Relaxed structures from a DFT study of these cases:
- a 2-atom Ta cluster on bare Ge(100), with buckled dimers (p(2×2))
- a single Ta adatom on bare Ge(100), with buckled dimers (p(2×2))
- a 3-atom Ta cluster on bare Ge(100), with buckled dimers (p(2×2))

They can include metastable forms and reference structures, such as a clean host or a free molecule. Learned potentials proposed many of the starting structures, and made any amorphous part.

A slab (Ge56H16Ta, net moment 1 μB), relaxed in r2SCAN+rVV10 with the first 32 atoms held:
73
Lattice="11.3135 0 0 0 11.3135 0 0 0 28.2" pbc="T T F"
H 3.683 0.842 2.007
H 9.322 0.855 2
H 4.815 1.974 2.007
H 10.459 1.992 2
H 0.855 3.665 2
H 6.499 3.683 2.007
H 1.992 4.802 2
H 7.63 4.815 2.007
H 3.665 6.512 2
H 9.34 6.499 2.007
H 4.802 7.648 2
H 10.472 7.63 2.007
H 0.842 9.34 2.007
H 6.512 9.322 2
H 1.974 10.472 2.007
H 7.648 10.459 2
Ge 2.828 0 2.938
Ge 8.485 0 2.938
Ge 0 2.828 2.938
Ge 5.657 2.828 2.938
Ge 2.828 5.657 2.938
Ge 8.485 5.657 2.938
Ge 0 8.485 2.938
Ge 5.657 8.485 2.938
Ge 1.414 1.414 4.352
Ge 7.071 1.414 4.352
Ge 4.243 4.242 4.352
Ge 9.899 4.242 4.352
Ge 1.414 7.071 4.352
Ge 7.071 7.071 4.352
Ge 4.243 9.899 4.352
Ge 9.899 9.899 4.352
Ge 11.296 0.016 5.766
Ge 2.807 2.839 5.756
Ge 8.507 2.813 5.76
Ge 0.019 5.636 5.76
Ge 5.66 5.662 5.753
Ge 2.844 8.471 5.765
Ge 8.46 8.513 5.758
Ge 5.653 11.311 5.753
Ge 4.222 1.41 7.119
Ge 7.076 4.232 7.121
Ge 9.873 7.055 7.092
Ge 1.439 9.926 7.123
Ge 9.923 1.442 7.246
Ge 1.396 4.211 7.239
Ge 4.274 7.073 7.215
Ge 7.047 9.911 7.224
Ge 11.308 8.479 8.421
Ge 2.816 0.012 8.534
Ge 5.671 2.793 8.498
Ge 8.527 5.627 8.498
Ge 8.381 0.112 8.648
Ge 2.951 5.544 8.623
Ge 5.652 8.495 8.692
Ge 0.017 2.814 8.76
Ge 1.383 6.982 9.806
Ge 9.86 9.889 9.833
Ge 7.148 7.028 10.011
Ge 4.237 10.005 10.038
Ge 1.592 1.442 10.106
Ge 7.012 1.546 10.132
Ge 4.211 4.01 10.117
Ge 9.777 4.235 10.078
Ge 6.372 4.868 10.864
Ge 5.071 0.61 11.35
Ta 0.031 8.48 11.344
Ge 10.864 5.989 11.442
Ge 2.481 8.937 11.39
Ge 0.475 10.947 11.369
Ge 8.858 8.003 11.485
Ge 8.09 3.235 11.662
Ge 3.222 2.397 11.793

A slab (Ge56H16Ta, net moment 1 μB), relaxed in PBEsol with the first 32 atoms held:
73
Lattice="11.3135 0 0 0 11.3135 0 0 0 28.2" pbc="T T F"
H 3.683 0.842 2.007
H 9.322 0.855 2
H 4.815 1.974 2.007
H 10.459 1.992 2
H 0.855 3.665 2
H 6.499 3.683 2.007
H 1.992 4.802 2
H 7.63 4.815 2.007
H 3.665 6.512 2
H 9.34 6.499 2.007
H 4.802 7.648 2
H 10.472 7.63 2.007
H 0.842 9.34 2.007
H 6.512 9.322 2
H 1.974 10.472 2.007
H 7.648 10.459 2
Ge 2.828 0 2.938
Ge 8.485 0 2.938
Ge 0 2.828 2.938
Ge 5.657 2.828 2.938
Ge 2.828 5.657 2.938
Ge 8.485 5.657 2.938
Ge 0 8.485 2.938
Ge 5.657 8.485 2.938
Ge 1.414 1.414 4.352
Ge 7.071 1.414 4.352
Ge 4.243 4.242 4.352
Ge 9.899 4.242 4.352
Ge 1.414 7.071 4.352
Ge 7.071 7.071 4.352
Ge 4.243 9.899 4.352
Ge 9.899 9.899 4.352
Ge 5.652 -0.001 5.756
Ge 11.297 0.015 5.771
Ge 2.807 2.84 5.763
Ge 8.508 2.813 5.768
Ge 0.02 5.636 5.765
Ge 5.663 5.661 5.758
Ge 2.84 8.475 5.771
Ge 8.462 8.511 5.764
Ge 4.225 1.409 7.134
Ge 7.082 4.237 7.139
Ge 9.879 7.056 7.106
Ge 1.438 9.93 7.142
Ge 1.393 4.21 7.248
Ge 4.273 7.073 7.217
Ge 7.046 9.913 7.227
Ge 9.926 1.442 7.257
Ge 11.308 8.483 8.447
Ge 5.671 2.796 8.522
Ge 8.534 5.631 8.522
Ge 2.817 0.019 8.562
Ge 2.961 5.535 8.629
Ge 8.368 0.122 8.656
Ge 5.655 8.493 8.695
Ge 0.02 2.813 8.778
Ge 1.375 6.957 9.818
Ge 9.846 9.894 9.85
Ge 7.15 7.037 10.027
Ge 1.605 1.459 10.139
Ge 4.197 4 10.146
Ge 9.774 4.224 10.101
Ge 4.248 9.998 10.053
Ge 7.023 1.559 10.163
Ge 6.382 4.854 10.848
Ge 5.056 0.626 11.346
Ta 0.033 8.48 11.342
Ge 2.48 8.933 11.398
Ge 0.485 10.942 11.374
Ge 10.856 5.989 11.461
Ge 8.864 7.997 11.513
Ge 8.095 3.241 11.703
Ge 3.229 2.392 11.844

A slab (Ge56H16Ta, net moment 1 μB), relaxed in rev-vdW-DF2 with the first 32 atoms held:
73
Lattice="11.3135 0 0 0 11.3135 0 0 0 28.2" pbc="T T F"
H 3.683 0.842 2.007
H 9.322 0.855 2
H 4.815 1.974 2.007
H 10.459 1.992 2
H 0.855 3.665 2
H 6.499 3.683 2.007
H 1.992 4.802 2
H 7.63 4.815 2.007
H 3.665 6.512 2
H 9.34 6.499 2.007
H 4.802 7.648 2
H 10.472 7.63 2.007
H 0.842 9.34 2.007
H 6.512 9.322 2
H 1.974 10.472 2.007
H 7.648 10.459 2
Ge 2.828 0 2.938
Ge 8.485 0 2.938
Ge 0 2.828 2.938
Ge 5.657 2.828 2.938
Ge 2.828 5.657 2.938
Ge 8.485 5.657 2.938
Ge 0 8.485 2.938
Ge 5.657 8.485 2.938
Ge 1.414 1.414 4.352
Ge 7.071 1.414 4.352
Ge 4.243 4.242 4.352
Ge 9.899 4.242 4.352
Ge 1.414 7.071 4.352
Ge 7.071 7.071 4.352
Ge 4.243 9.899 4.352
Ge 9.899 9.899 4.352
Ge 5.65 0 5.786
Ge 11.301 0.011 5.804
Ge 2.808 2.839 5.792
Ge 8.505 2.813 5.798
Ge 0.017 5.641 5.796
Ge 5.664 5.658 5.786
Ge 2.838 8.475 5.802
Ge 8.464 8.51 5.795
Ge 4.221 1.407 7.195
Ge 7.078 4.235 7.201
Ge 9.872 7.053 7.175
Ge 1.436 9.923 7.213
Ge 9.928 1.442 7.308
Ge 1.392 4.211 7.298
Ge 4.279 7.077 7.268
Ge 7.045 9.91 7.279
Ge 5.667 2.794 8.616
Ge 8.529 5.624 8.619
Ge 11.302 8.476 8.557
Ge 2.817 0.015 8.657
Ge 8.368 0.122 8.733
Ge 2.966 5.535 8.702
Ge 5.656 8.494 8.78
Ge 0.018 2.817 8.853
Ge 1.396 6.956 9.953
Ge 9.828 9.895 9.99
Ge 1.588 1.46 10.247
Ge 9.788 4.228 10.219
Ge 7.148 7.04 10.15
Ge 4.26 10.003 10.175
Ge 7.023 1.546 10.279
Ge 4.187 4.007 10.262
Ge 6.378 4.859 11.029
Ta 0.036 8.479 11.477
Ge 5.083 0.603 11.556
Ge 2.507 8.922 11.575
Ge 0.457 10.969 11.559
Ge 10.892 5.958 11.653
Ge 8.836 8.01 11.706
Ge 8.132 3.206 11.866
Ge 3.185 2.425 11.995

A slab (Ge56H16Ta2), relaxed in r2SCAN+rVV10 with the first 32 atoms held:
74
Lattice="11.3135 0 0 0 11.3135 0 0 0 28.2" pbc="T T F"
H 3.683 0.842 2.007
H 9.322 0.855 2
H 4.815 1.974 2.007
H 10.459 1.992 2
H 0.855 3.665 2
H 6.499 3.683 2.007
H 1.992 4.802 2
H 7.63 4.815 2.007
H 3.665 6.512 2
H 9.34 6.499 2.007
H 4.802 7.648 2
H 10.472 7.63 2.007
H 0.842 9.34 2.007
H 6.512 9.322 2
H 1.974 10.472 2.007
H 7.648 10.459 2
Ge 2.828 0 2.938
Ge 8.485 0 2.938
Ge 0 2.828 2.938
Ge 5.657 2.828 2.938
Ge 2.828 5.657 2.938
Ge 8.485 5.657 2.938
Ge 0 8.485 2.938
Ge 5.657 8.485 2.938
Ge 1.414 1.414 4.352
Ge 7.071 1.414 4.352
Ge 4.243 4.242 4.352
Ge 9.899 4.242 4.352
Ge 1.414 7.071 4.352
Ge 7.071 7.071 4.352
Ge 4.243 9.899 4.352
Ge 9.899 9.899 4.352
Ge 5.681 11.289 5.745
Ge 0.016 0.011 5.759
Ge 8.469 2.824 5.762
Ge 2.788 2.868 5.751
Ge 0.008 5.648 5.772
Ge 5.645 5.64 5.759
Ge 2.832 8.501 5.762
Ge 8.493 8.477 5.765
Ge 4.234 1.422 7.048
Ge 9.914 1.429 7.171
Ge 7.032 4.213 7.182
Ge 4.227 7.056 7.171
Ge 9.91 7.061 7.179
Ge 1.444 9.938 7.182
Ge 7.092 9.878 7.208
Ge 1.396 4.26 7.259
Ge 2.903 0.087 8.528
Ge 5.569 2.754 8.528
Ge 8.48 5.596 8.561
Ge 5.747 8.346 8.595
Ge 0.061 8.49 8.561
Ge 8.624 11.223 8.595
Ge 11.175 2.919 8.669
Ge 2.738 5.795 8.669
Ge 1.208 1.404 10.015
Ge 7.303 1.416 9.952
Ge 4.253 4.447 10.014
Ge 4.241 9.666 9.953
Ge 7.04 6.872 10.127
Ge 10.098 9.929 10.127
Ge 9.775 4.317 10.197
Ge 1.339 7.194 10.197
Ge 9.224 7.745 10.876
Ta 3.256 0.369 11.163
Ta 5.287 2.4 11.164
Ge 2.694 2.963 11.42
Ge 5.849 11.121 11.367
Ge 7.941 3.23 11.618
Ge 2.425 9.029 11.617
Ge 6.087 5.104 11.686
Ge 10.914 6.056 11.672
Ge 0.552 10.882 11.686

A slab (Ge56H16Ta2), relaxed in PBEsol with the first 32 atoms held:
74
Lattice="11.3135 0 0 0 11.3135 0 0 0 28.2" pbc="T T F"
H 3.683 0.842 2.007
H 9.322 0.855 2
H 4.815 1.974 2.007
H 10.459 1.992 2
H 0.855 3.665 2
H 6.499 3.683 2.007
H 1.992 4.802 2
H 7.63 4.815 2.007
H 3.665 6.512 2
H 9.34 6.499 2.007
H 4.802 7.648 2
H 10.472 7.63 2.007
H 0.842 9.34 2.007
H 6.512 9.322 2
H 1.974 10.472 2.007
H 7.648 10.459 2
Ge 2.828 0 2.938
Ge 8.485 0 2.938
Ge 0 2.828 2.938
Ge 5.657 2.828 2.938
Ge 2.828 5.657 2.938
Ge 8.485 5.657 2.938
Ge 0 8.485 2.938
Ge 5.657 8.485 2.938
Ge 1.414 1.414 4.352
Ge 7.071 1.414 4.352
Ge 4.243 4.242 4.352
Ge 9.899 4.242 4.352
Ge 1.414 7.071 4.352
Ge 7.071 7.071 4.352
Ge 4.243 9.899 4.352
Ge 9.899 9.899 4.352
Ge 5.683 11.288 5.749
Ge 0.018 0.01 5.764
Ge 8.464 2.829 5.769
Ge 2.785 2.872 5.752
Ge 0.006 5.649 5.781
Ge 5.649 5.636 5.765
Ge 2.83 8.502 5.767
Ge 8.495 8.474 5.773
Ge 4.235 1.426 7.049
Ge 9.913 1.431 7.174
Ge 7.029 4.211 7.207
Ge 4.229 7.056 7.174
Ge 9.908 7.059 7.207
Ge 1.446 9.94 7.197
Ge 7.093 9.875 7.217
Ge 1.396 4.26 7.27
Ge 2.906 0.094 8.542
Ge 5.564 2.747 8.555
Ge 8.47 5.6 8.603
Ge 5.755 8.337 8.607
Ge 0.064 8.496 8.589
Ge 8.636 11.212 8.601
Ge 11.168 2.921 8.681
Ge 2.733 5.805 8.678
Ge 4.215 9.654 9.947
Ge 1.193 1.373 10.013
Ge 7.324 1.408 9.979
Ge 4.255 4.468 10.042
Ge 9.778 4.308 10.23
Ge 7.02 6.869 10.179
Ge 1.345 7.197 10.224
Ge 10.105 9.941 10.163
Ge 9.235 7.732 10.877
Ta 3.26 0.372 11.178
Ta 5.288 2.399 11.16
Ge 2.689 2.95 11.397
Ge 5.837 11.113 11.352
Ge 7.935 3.224 11.652
Ge 6.096 5.067 11.73
Ge 10.923 6.048 11.691
Ge 2.437 9.032 11.655
Ge 0.581 10.871 11.721

A slab (Ge56H16Ta2), relaxed in rev-vdW-DF2 with the first 32 atoms held:
74
Lattice="11.3135 0 0 0 11.3135 0 0 0 28.2" pbc="T T F"
H 3.683 0.842 2.007
H 9.322 0.855 2
H 4.815 1.974 2.007
H 10.459 1.992 2
H 0.855 3.665 2
H 6.499 3.683 2.007
H 1.992 4.802 2
H 7.63 4.815 2.007
H 3.665 6.512 2
H 9.34 6.499 2.007
H 4.802 7.648 2
H 10.472 7.63 2.007
H 0.842 9.34 2.007
H 6.512 9.322 2
H 1.974 10.472 2.007
H 7.648 10.459 2
Ge 2.828 0 2.938
Ge 8.485 0 2.938
Ge 0 2.828 2.938
Ge 5.657 2.828 2.938
Ge 2.828 5.657 2.938
Ge 8.485 5.657 2.938
Ge 0 8.485 2.938
Ge 5.657 8.485 2.938
Ge 1.414 1.414 4.352
Ge 7.071 1.414 4.352
Ge 4.243 4.242 4.352
Ge 9.899 4.242 4.352
Ge 1.414 7.071 4.352
Ge 7.071 7.071 4.352
Ge 4.243 9.899 4.352
Ge 9.899 9.899 4.352
Ge 0.022 0.006 5.796
Ge 8.462 2.831 5.799
Ge 2.79 2.867 5.782
Ge 0.008 5.648 5.812
Ge 5.651 5.635 5.796
Ge 2.826 8.508 5.798
Ge 8.495 8.475 5.802
Ge 5.679 11.291 5.78
Ge 4.233 1.423 7.123
Ge 9.913 1.43 7.223
Ge 4.226 7.057 7.223
Ge 7.032 4.213 7.272
Ge 1.402 4.254 7.322
Ge 9.909 7.061 7.259
Ge 1.444 9.938 7.272
Ge 7.091 9.879 7.268
Ge 2.909 0.093 8.659
Ge 5.564 2.748 8.659
Ge 8.481 5.599 8.69
Ge 5.754 8.337 8.68
Ge 0.057 8.489 8.69
Ge 8.633 11.216 8.68
Ge 11.166 2.92 8.755
Ge 2.736 5.803 8.755
Ge 7.342 1.418 10.11
Ge 4.239 9.628 10.111
Ge 1.167 1.387 10.169
Ge 4.269 4.489 10.169
Ge 9.79 4.307 10.342
Ge 7.018 6.874 10.282
Ge 1.349 7.179 10.342
Ge 10.096 9.952 10.282
Ge 9.232 7.737 11.041
Ta 3.269 0.384 11.293
Ta 5.272 2.387 11.293
Ge 2.667 2.99 11.587
Ge 5.874 11.096 11.554
Ge 7.964 3.215 11.833
Ge 2.441 9.006 11.832
Ge 6.092 5.104 11.91
Ge 10.957 6.013 11.876
Ge 0.553 10.878 11.91

A slab (Ge56H16Ta3, net moment 1 μB), relaxed in r2SCAN+rVV10 with the first 32 atoms held:
75
Lattice="11.3135 0 0 0 11.3135 0 0 0 28.2" pbc="T T F"
H 3.683 0.842 2.007
H 9.322 0.855 2
H 4.815 1.974 2.007
H 10.459 1.992 2
H 0.855 3.665 2
H 6.499 3.683 2.007
H 1.992 4.802 2
H 7.63 4.815 2.007
H 3.665 6.512 2
H 9.34 6.499 2.007
H 4.802 7.648 2
H 10.472 7.63 2.007
H 0.842 9.34 2.007
H 6.512 9.322 2
H 1.974 10.472 2.007
H 7.648 10.459 2
Ge 2.828 0 2.938
Ge 8.485 0 2.938
Ge 0 2.828 2.938
Ge 5.657 2.828 2.938
Ge 2.828 5.657 2.938
Ge 8.485 5.657 2.938
Ge 0 8.485 2.938
Ge 5.657 8.485 2.938
Ge 1.414 1.414 4.352
Ge 7.071 1.414 4.352
Ge 4.243 4.242 4.352
Ge 9.899 4.242 4.352
Ge 1.414 7.071 4.352
Ge 7.071 7.071 4.352
Ge 4.243 9.899 4.352
Ge 9.899 9.899 4.352
Ge 11.29 0.018 5.743
Ge 8.473 8.507 5.731
Ge 5.67 11.312 5.736
Ge 8.467 2.821 5.769
Ge 2.777 2.853 5.75
Ge 0.063 5.594 5.795
Ge 5.639 5.703 5.765
Ge 2.886 8.427 5.803
Ge 9.867 7.045 7.048
Ge 4.222 1.41 7.052
Ge 7.024 4.255 7.123
Ge 1.393 9.881 7.066
Ge 9.79 1.329 7.219
Ge 7.199 10.043 7.185
Ge 1.593 4.335 7.353
Ge 4.167 6.907 7.353
Ge 2.744 0.055 8.429
Ge 11.264 8.473 8.397
Ge 11.184 2.834 8.519
Ge 5.43 2.936 8.504
Ge 8.425 5.716 8.483
Ge 5.768 8.617 8.512
Ge 8.515 11.311 8.886
Ta 3.417 5.081 9.22
Ge 1.498 6.908 9.49
Ge 6.958 1.673 10.047
Ge 4.213 10.114 9.953
Ge 1.316 1.302 10.058
Ge 9.672 4.314 10.062
Ge 7.251 7.235 10.101
Ge 10.089 9.719 10.171
Ta 4.312 7.313 10.275
Ta 1.186 4.152 10.406
Ge 3.446 2.646 10.493
Ge 5.875 5.148 10.562
Ge 2.294 8.826 11.048
Ge 10.983 6.212 11.227
Ge 5.007 0.771 11.307
Ge 7.734 3.552 11.546
Ge 0.564 10.743 11.698
Ge 9.074 7.994 11.784
Ge 3.057 5.815 11.948
Ge 1.072 4.694 12.96

A slab (Ge56H16Ta3), relaxed in PBEsol with the first 32 atoms held:
75
Lattice="11.3135 0 0 0 11.3135 0 0 0 28.2" pbc="T T F"
H 3.683 0.842 2.007
H 9.322 0.855 2
H 4.815 1.974 2.007
H 10.459 1.992 2
H 0.855 3.665 2
H 6.499 3.683 2.007
H 1.992 4.802 2
H 7.63 4.815 2.007
H 3.665 6.512 2
H 9.34 6.499 2.007
H 4.802 7.648 2
H 10.472 7.63 2.007
H 0.842 9.34 2.007
H 6.512 9.322 2
H 1.974 10.472 2.007
H 7.648 10.459 2
Ge 2.828 0 2.938
Ge 8.485 0 2.938
Ge 0 2.828 2.938
Ge 5.657 2.828 2.938
Ge 2.828 5.657 2.938
Ge 8.485 5.657 2.938
Ge 0 8.485 2.938
Ge 5.657 8.485 2.938
Ge 1.414 1.414 4.352
Ge 7.071 1.414 4.352
Ge 4.243 4.242 4.352
Ge 9.899 4.242 4.352
Ge 1.414 7.071 4.352
Ge 7.071 7.071 4.352
Ge 4.243 9.899 4.352
Ge 9.899 9.899 4.352
Ge 5.661 0.007 5.747
Ge 8.472 8.506 5.733
Ge 11.291 0.018 5.754
Ge 8.472 2.82 5.77
Ge 2.774 2.856 5.757
Ge 0.067 5.588 5.801
Ge 5.638 5.703 5.769
Ge 2.887 8.426 5.815
Ge 4.21 1.411 7.083
Ge 7.04 4.263 7.122
Ge 9.866 7.042 7.052
Ge 1.403 9.893 7.09
Ge 9.769 1.309 7.229
Ge 7.205 10.052 7.184
Ge 1.597 4.336 7.365
Ge 4.148 6.883 7.364
Ge 11.253 8.482 8.402
Ge 2.734 0.073 8.493
Ge 11.172 2.835 8.502
Ge 5.42 2.998 8.499
Ge 8.408 5.733 8.506
Ge 5.756 8.611 8.486
Ge 8.489 11.308 8.919
Ta 3.413 5.051 9.22
Ge 1.503 6.867 9.419
Ge 4.225 10.102 9.984
Ge 1.258 1.313 10.12
Ge 6.876 1.641 10.062
Ge 9.674 4.311 10.064
Ge 7.223 7.256 10.129
Ta 4.306 7.316 10.24
Ge 10.065 9.694 10.198
Ta 1.152 4.135 10.401
Ge 3.423 2.628 10.464
Ge 5.859 5.127 10.478
Ge 2.263 8.797 10.995
Ge 10.989 6.223 11.203
Ge 4.946 0.766 11.395
Ge 7.69 3.566 11.475
Ge 0.568 10.69 11.71
Ge 9.078 7.953 11.813
Ge 3.023 5.809 11.898
Ge 1.059 4.686 12.951

A slab (Ge56H16Ta3), relaxed in rev-vdW-DF2 with the first 32 atoms held:
75
Lattice="11.3135 0 0 0 11.3135 0 0 0 28.2" pbc="T T F"
H 3.683 0.842 2.007
H 9.322 0.855 2
H 4.815 1.974 2.007
H 10.459 1.992 2
H 0.855 3.665 2
H 6.499 3.683 2.007
H 1.992 4.802 2
H 7.63 4.815 2.007
H 3.665 6.512 2
H 9.34 6.499 2.007
H 4.802 7.648 2
H 10.472 7.63 2.007
H 0.842 9.34 2.007
H 6.512 9.322 2
H 1.974 10.472 2.007
H 7.648 10.459 2
Ge 2.828 0 2.938
Ge 8.485 0 2.938
Ge 0 2.828 2.938
Ge 5.657 2.828 2.938
Ge 2.828 5.657 2.938
Ge 8.485 5.657 2.938
Ge 0 8.485 2.938
Ge 5.657 8.485 2.938
Ge 1.414 1.414 4.352
Ge 7.071 1.414 4.352
Ge 4.243 4.242 4.352
Ge 9.899 4.242 4.352
Ge 1.414 7.071 4.352
Ge 7.071 7.071 4.352
Ge 4.243 9.899 4.352
Ge 9.899 9.899 4.352
Ge 5.662 0.007 5.777
Ge 11.29 0.018 5.784
Ge 8.469 2.823 5.802
Ge 2.775 2.857 5.785
Ge 0.071 5.589 5.832
Ge 5.638 5.705 5.797
Ge 2.885 8.422 5.846
Ge 8.474 8.504 5.765
Ge 4.213 1.413 7.141
Ge 9.869 7.042 7.115
Ge 1.396 9.885 7.146
Ge 7.026 4.258 7.186
Ge 7.207 10.053 7.243
Ge 9.772 1.315 7.287
Ge 1.628 4.357 7.416
Ge 4.133 6.862 7.422
Ge 11.238 8.493 8.504
Ge 2.732 0.064 8.561
Ge 11.19 2.856 8.575
Ge 5.399 3.005 8.59
Ge 8.402 5.737 8.588
Ge 5.729 8.624 8.569
Ge 8.478 0.015 9.009
Ta 3.418 5.073 9.328
Ge 1.502 6.907 9.577
Ge 4.232 10.137 10.106
Ge 1.28 1.324 10.204
Ge 6.862 1.655 10.184
Ge 9.68 4.323 10.169
Ge 7.224 7.274 10.235
Ge 10.066 9.732 10.325
Ta 4.312 7.323 10.374
Ta 1.163 4.155 10.518
Ge 3.445 2.658 10.682
Ge 5.864 5.13 10.672
Ge 2.283 8.816 11.197
Ge 10.988 6.241 11.363
Ge 4.985 0.75 11.632
Ge 7.739 3.541 11.662
Ge 0.55 10.761 11.89
Ge 9.042 8.001 11.973
Ge 3.099 5.794 12.092
Ge 1.117 4.563 13.111
